Relaxed structures: Fm-3m LiF(100) on Pm-3m CsPbCl3(100)

4 cells of LiF(100) on 1 of CsPbCl3(100), with [01-1] along [010]; the film is strained by +0.3% and +0.3% in the plane and +0.0% along its normal. The learned potential PET-MAD placed the film on the substrate, for up to three pairs of terminations. DFT then relaxed up to 6 Å on each side of the interface, with the rest of the substrate held and the rest of the film rigid, and the same atoms of each slab alone.

The interface (12 Cl, 4 Cs, 36 F, 36 Li and 4 Pb atoms), relaxed in r2SCAN+rVV10:
92
Lattice="5.6251 0 0 0 5.6251 0 0 0 51.2" pbc="T T F"
Cl 2.775 2.801 6.524
Cs 5.617 5.624 7.068
Pb 2.801 2.815 9.294
Cl 2.793 0.001 9.428
Cl 5.617 2.798 9.432
Cs 0 0 12.219
Cl 2.813 2.813 12.219
Cl 2.813 0 15.032
Cl 0 2.813 15.032
Pb 2.813 2.813 15.032
Cs 0 0 17.844
Cl 2.813 2.813 17.844
Cl 2.813 0 20.657
Cl 0 2.813 20.657
Pb 2.813 2.813 20.657
Cl 2.801 2.791 23.505
Cs 5.606 5.607 23.478
Cl 5.605 2.783 25.84
Cl 2.79 5.597 25.841
Pb 2.804 2.8 26.178
F 1.373 1.362 28.738
F 4.146 1.365 28.732
Li 5.575 2.749 28.674
F 1.377 4.134 28.731
F 4.144 4.132 28.725
Li 2.759 5.565 28.673
Li 5.573 5.565 28.732
Li 2.751 2.742 29.003
Li 1.338 1.326 30.743
Li 4.179 1.327 30.74
F 5.572 2.748 30.736
Li 1.338 4.167 30.741
Li 4.178 4.166 30.739
F 2.76 5.56 30.736
F 5.571 5.559 30.725
F 2.76 2.748 30.81
F 1.347 1.336 32.736
F 4.169 1.336 32.737
Li 2.758 2.747 32.749
Li 5.569 2.746 32.732
F 1.348 4.158 32.736
F 4.169 4.157 32.737
Li 2.757 5.559 32.732
Li 5.569 5.558 32.746
Li 1.351 1.34 34.726
Li 4.164 1.34 34.726
F 2.757 2.746 34.726
F 5.57 2.746 34.726
Li 1.351 4.152 34.726
Li 4.164 4.152 34.726
F 2.757 5.559 34.726
F 5.57 5.559 34.726
F 1.351 1.34 36.71
F 4.164 1.34 36.71
Li 2.757 2.746 36.71
Li 5.57 2.746 36.71
F 1.351 4.152 36.71
F 4.164 4.152 36.71
Li 2.757 5.559 36.71
Li 5.57 5.559 36.71
Li 1.351 1.34 38.694
Li 4.164 1.34 38.694
F 2.757 2.746 38.694
F 5.57 2.746 38.694
Li 1.351 4.152 38.694
Li 4.164 4.152 38.694
F 2.757 5.559 38.694
F 5.57 5.559 38.694
F 1.351 1.34 40.678
F 4.164 1.34 40.678
Li 2.757 2.746 40.678
Li 5.57 2.746 40.678
F 1.351 4.152 40.678
F 4.164 4.152 40.678
Li 2.757 5.559 40.678
Li 5.57 5.559 40.678
Li 1.355 1.341 42.674
Li 4.168 1.341 42.674
F 2.76 2.746 42.663
F 5.573 2.746 42.663
Li 1.355 4.154 42.674
Li 4.168 4.154 42.674
F 2.76 5.558 42.663
F 5.573 5.558 42.663
Li 2.759 2.744 44.605
Li 5.572 2.744 44.605
Li 2.759 5.557 44.605
Li 5.572 5.557 44.605
F 1.356 1.339 44.687
F 4.168 1.339 44.687
F 1.356 4.152 44.687
F 4.168 4.152 44.687

The strained slab of Fm-3m LiF(100) alone (36 F and 36 Li atoms), relaxed in r2SCAN+rVV10:
72
Lattice="5.6251 0 0 0 5.6251 0 0 0 30.24" pbc="T T F"
F 1.349 1.335 7.157
F 4.162 1.334 7.157
Li 2.755 2.74 7.218
Li 5.568 2.739 7.216
F 1.349 4.147 7.158
F 4.162 4.147 7.157
Li 2.754 5.553 7.215
Li 5.564 5.551 7.218
Li 1.347 1.334 9.153
Li 4.16 1.335 9.153
F 2.756 2.741 9.166
F 5.568 2.741 9.166
Li 1.348 4.148 9.153
Li 4.16 4.147 9.156
F 2.756 5.554 9.166
F 5.568 5.554 9.166
F 1.348 1.335 11.151
F 4.161 1.336 11.151
Li 2.752 2.742 11.151
Li 5.566 2.741 11.151
F 1.348 4.148 11.151
F 4.161 4.148 11.151
Li 2.752 5.555 11.151
Li 5.565 5.553 11.151
Li 1.347 1.336 13.138
Li 4.16 1.336 13.138
F 2.753 2.743 13.138
F 5.566 2.743 13.138
Li 1.347 4.149 13.138
Li 4.16 4.149 13.138
F 2.753 5.555 13.138
F 5.566 5.555 13.138
F 1.347 1.336 15.122
F 4.16 1.336 15.122
Li 2.753 2.743 15.122
Li 5.566 2.743 15.122
F 1.347 4.149 15.122
F 4.16 4.149 15.122
Li 2.753 5.555 15.122
Li 5.566 5.555 15.122
Li 1.347 1.336 17.106
Li 4.16 1.336 17.106
F 2.753 2.743 17.106
F 5.566 2.743 17.106
Li 1.347 4.149 17.106
Li 4.16 4.149 17.106
F 2.753 5.555 17.106
F 5.566 5.555 17.106
F 1.347 1.336 19.09
F 4.16 1.336 19.09
Li 2.753 2.743 19.09
Li 5.566 2.743 19.09
F 1.347 4.149 19.09
F 4.16 4.149 19.09
Li 2.753 5.555 19.09
Li 5.566 5.555 19.09
Li 1.351 1.338 21.087
Li 4.164 1.338 21.087
F 2.756 2.742 21.076
F 5.569 2.742 21.076
Li 1.351 4.151 21.087
Li 4.164 4.151 21.087
F 2.756 5.555 21.076
F 5.569 5.555 21.076
Li 2.755 2.741 23.017
Li 5.567 2.741 23.017
Li 2.755 5.553 23.017
Li 5.567 5.553 23.017
F 1.352 1.336 23.099
F 4.165 1.336 23.099
F 1.352 4.148 23.099
F 4.165 4.148 23.099

The interface (12 Cl, 4 Cs, 36 F, 36 Li and 4 Pb atoms), relaxed in r2SCAN+rVV10:
92
Lattice="5.6251 0 0 0 5.6251 0 0 0 51.84" pbc="T T F"
Pb 2.801 2.806 6.772
Cl 5.622 2.8 7.166
Cl 2.805 5.62 7.166
Cl 2.81 2.803 9.447
Cs 5.623 5.618 9.494
Cl 2.813 0 12.319
Cl 0 2.813 12.319
Pb 2.813 2.813 12.319
Cs 0 0 15.131
Cl 2.813 2.813 15.131
Cl 2.813 0 17.944
Cl 0 2.813 17.944
Pb 2.813 2.813 17.944
Cs 0 0 20.756
Cl 2.813 2.813 20.756
Cl 2.824 0.005 23.573
Cl 0.004 2.834 23.571
Pb 2.817 2.817 23.632
Cs 0.018 0.054 26.025
Cl 2.797 2.748 26.413
Li 2.793 2.701 28.959
F 1.361 1.264 29.093
F 4.229 1.264 29.096
F 1.361 4.13 29.111
F 4.227 4.13 29.113
Li 5.606 2.704 29.177
Li 2.795 5.506 29.174
Li 5.606 5.505 29.303
Li 1.403 1.306 31.111
Li 4.184 1.306 31.111
F 2.795 2.696 31.101
F 5.608 2.696 31.12
Li 1.403 4.087 31.111
Li 4.183 4.088 31.113
F 2.795 5.512 31.119
F 5.608 5.512 31.16
F 1.392 1.294 33.111
F 4.198 1.294 33.111
Li 2.793 2.696 33.113
Li 5.607 2.697 33.111
F 1.392 4.1 33.11
F 4.198 4.1 33.11
Li 2.795 5.51 33.112
Li 5.607 5.511 33.113
Li 1.389 1.291 35.1
Li 4.201 1.291 35.1
F 2.795 2.697 35.1
F 5.607 2.697 35.1
Li 1.389 4.103 35.1
Li 4.201 4.103 35.1
F 2.795 5.51 35.1
F 5.607 5.51 35.1
F 1.389 1.291 37.084
F 4.201 1.291 37.084
Li 2.795 2.697 37.084
Li 5.607 2.697 37.084
F 1.389 4.103 37.084
F 4.201 4.103 37.084
Li 2.795 5.51 37.084
Li 5.607 5.51 37.084
Li 1.389 1.291 39.068
Li 4.201 1.291 39.068
F 2.795 2.697 39.068
F 5.607 2.697 39.068
Li 1.389 4.103 39.068
Li 4.201 4.103 39.068
F 2.795 5.51 39.068
F 5.607 5.51 39.068
F 1.389 1.291 41.053
F 4.201 1.291 41.053
Li 2.795 2.697 41.053
Li 5.607 2.697 41.053
F 1.389 4.103 41.053
F 4.201 4.103 41.053
Li 2.795 5.51 41.053
Li 5.607 5.51 41.053
Li 1.393 1.292 43.049
Li 4.205 1.292 43.049
F 2.797 2.697 43.038
F 5.61 2.697 43.038
Li 1.393 4.105 43.049
Li 4.205 4.105 43.049
F 2.797 5.509 43.038
F 5.61 5.509 43.038
Li 2.796 2.695 44.979
Li 5.609 2.695 44.979
Li 2.796 5.508 44.979
Li 5.609 5.508 44.979
F 1.393 1.29 45.061
F 4.206 1.29 45.061
F 1.393 4.103 45.061
F 4.206 4.103 45.061
